Computed properties of SrLuF5 (C2/c)

This crystal was modelled from SrYF5 (C2/c; itself a constructed crystal) by replacing Y by Lu.

Structure relaxed by r2SCAN in the program VASP. Relaxed separately: the hybrid HSE06 (VASP), PBEsol (VASP) and the machine-learned potential PET-MAD-S 1.6.

Computing times, on virtual CPUs of a shared AMD EPYC server
Method | k-points | One run
r2SCAN (VASP) | 7×7×5 | not given
r2SCAN (GPAW) | 7×7×5 | 36 min on 8 CPUs
PBEsol (VASP) | 7×7×5 | not given
HSE06 (VASP) | 3×3×2 | not given
PET-MAD-S 1.6 | n/a | under 1 s on 1 CPU
One run is the wall time to compute the 14-atom cell from scratch, at fixed geometry with those k-points, plus any analysis of its bands, orbitals and charges, which differs between methods. Semilocal runs correct the energies, forces and stresses of HSE06 (VASP) for a coarse k-mesh, and a single run's time leaves them out.

The HSE06 k-mesh is coarse, which can put its gap about 0.1 eV off.

The crystal is monoclinic (C2/c). Its primitive cell in POSCAR format:
SrLuF5
1.0
2.1297 -7.7582 0.0037
2.1297 7.7582 0.0037
-0.3148 0 5.6135
F Sr Lu
10 2 2
Direct
0.1229 0.8771 0.75
0.8771 0.1229 0.25
0.6972 0.3209 0.5025
0.3028 0.6791 0.4975
0.6791 0.3028 0.9975
0.3209 0.6972 0.0025
0.7715 0.6975 0.1005
0.2285 0.3025 0.8995
0.3025 0.2285 0.3995
0.6975 0.7715 0.6005
0.8247 0.1753 0.75
0.1753 0.8247 0.25
0.5758 0.4242 0.75
0.4242 0.5758 0.25

Lu has 8 F at 2.20 to 2.25 Å.

Property | Method and value
Band gap (eV) | r2SCAN gives 7.54, HSE06 gives 9.28, PBEsol gives 6.69
Formation energy (eV/atom) | r2SCAN gives −4.366, HSE06 gives −4.195, PBEsol gives −4.031, PET-MAD-S 1.6 gives −4.375
Volume per atom (Å³) | r2SCAN gives 13.25, HSE06 gives 13.52, PBEsol gives 13.12, PET-MAD-S 1.6 gives 13.17
Bulk modulus (GPa) | PET-MAD-S 1.6 gives 86
Harmonic-mean electron mass (m_e) | r2SCAN gives 0.608

In r2SCAN the gap is direct; the valence edge is mainly Lu f and F p.

At 0 K, PET-MAD-S 1.6 finds no imaginary vibration in a supercell of 28 atoms.